Relaxed surfaces of Al3Zr (Pm-3m)

Miller indices refer to the conventional cell with roughly a = 4.1 Å. A slab's termination, or an adsorbate's site, needn't be the most stable one. Unless it was free, the lattice is the bulk crystal's, which may come from another functional.

A (111) slab (12 Al and 4 Zr atoms), relaxed in RPBE:
16
Lattice="5.843 0 0 2.9215 5.0602 0 0 0 22.1562" pbc="T T F"
Al 1.452 0.838 7.306
Al 4.391 0.838 7.306
Al 2.922 3.383 7.306
Zr 5.843 3.373 7.611
Zr 2.922 1.687 9.937
Al 5.843 1.657 9.853
Al 4.356 4.232 9.853
Al 7.33 4.232 9.853
Zr 0 0 12.219
Al 2.922 0.03 12.304
Al 1.487 2.515 12.304
Al 4.356 2.515 12.304
Zr 5.843 3.373 14.545
Al 1.469 0.848 14.85
Al 4.374 0.848 14.85
Al 2.922 3.364 14.85

A (111) slab with O added as an adsorbate (36 Al, 1 O and 12 Zr atoms), relaxed in RPBE with the first 24 atoms held:
49
Lattice="8.7645 5.0602 0 0 10.1204 0 0 0 22.1562" pbc="T T F"
Al 1.452 0.838 6.056
Al 2.922 3.383 6.056
Al 1.469 5.899 6.056
Al 4.374 5.899 6.056
Al 7.312 5.899 6.056
Al 0 8.443 6.056
Al 5.843 8.443 6.056
Al 4.391 10.959 6.056
Al 7.295 10.959 6.056
Zr 0 3.373 6.361
Zr 5.843 3.373 6.361
Zr 2.922 8.434 6.361
Al 0 1.657 8.603
Al 1.487 4.232 8.603
Al 4.356 4.232 8.603
Al 7.33 4.232 8.603
Al 2.922 6.717 8.603
Al 1.435 9.292 8.603
Al 4.408 9.292 8.603
Al 7.278 9.292 8.603
Al 5.843 11.777 8.603
Zr 2.922 1.687 8.687
Zr 0 6.747 8.687
Zr 5.843 6.747 8.687
Zr 0.015 0.009 10.96
Al 4.361 2.518 11.048
Zr 2.914 5.062 10.976
Al 1.442 7.58 11.03
Al 7.285 7.579 11.03
Zr 5.841 10.114 10.976
Al 1.49 2.517 11.05
Al 5.847 5.093 11.094
Al 4.404 7.568 11.062
Al 2.925 10.152 11.05
Al 8.756 10.15 11.062
Al 7.334 12.637 11.094
Zr 2.898 8.436 13.287
Zr 8.755 8.412 13.287
Zr 5.852 3.379 13.379
Al 1.512 0.873 13.541
Al 2.911 3.357 13.597
Al 1.435 5.897 13.622
Al 4.336 5.925 13.558
Al 7.295 5.971 13.637
Al 0.054 8.392 13.637
Al 5.825 8.414 13.622
Al 7.299 10.913 13.558
Al 4.363 10.963 13.597
O 7.458 4.306 14.454

A (111) slab with O added as an adsorbate (36 Al, 1 O and 12 Zr atoms), relaxed in RPBE with the first 24 atoms held:
49
Lattice="8.7645 5.0602 0 0 10.1204 0 0 0 22.1562" pbc="T T F"
Al 1.452 0.838 6.056
Al 2.922 3.383 6.056
Al 1.469 5.899 6.056
Al 4.374 5.899 6.056
Al 7.312 5.899 6.056
Al 0 8.443 6.056
Al 5.843 8.443 6.056
Al 4.391 10.959 6.056
Al 7.295 10.959 6.056
Zr 0 3.373 6.361
Zr 5.843 3.373 6.361
Zr 2.922 8.434 6.361
Al 0 1.657 8.603
Al 1.487 4.232 8.603
Al 4.356 4.232 8.603
Al 7.33 4.232 8.603
Al 2.922 6.717 8.603
Al 1.435 9.292 8.603
Al 4.408 9.292 8.603
Al 7.278 9.292 8.603
Al 5.843 11.777 8.603
Zr 2.922 1.687 8.687
Zr 0 6.747 8.687
Zr 5.843 6.747 8.687
Zr 0 0.012 10.975
Al 1.489 2.508 11.046
Al 0 5.056 10.986
Zr 2.891 5.061 11.006
Al 5.838 5.094 11.048
Al 7.276 7.569 11.046
Zr 5.873 10.121 11.006
Al 2.927 10.154 11.048
Al 4.361 2.521 11.065
Al 1.422 7.582 11.061
Al 4.404 7.581 11.065
Al 7.342 12.642 11.061
Zr 0 3.434 13.322
Zr 5.858 3.405 13.301
Zr 2.906 8.465 13.301
Al 2.959 3.349 13.548
Al 5.805 8.409 13.548
Al 1.453 0.888 13.592
Al 4.409 5.929 13.637
Al 7.312 5.948 13.592
Al 1.54 6.013 13.644
Al 0 8.544 13.606
Al 4.356 10.989 13.637
Al 7.224 11.073 13.644
O 0 5.311 14.388
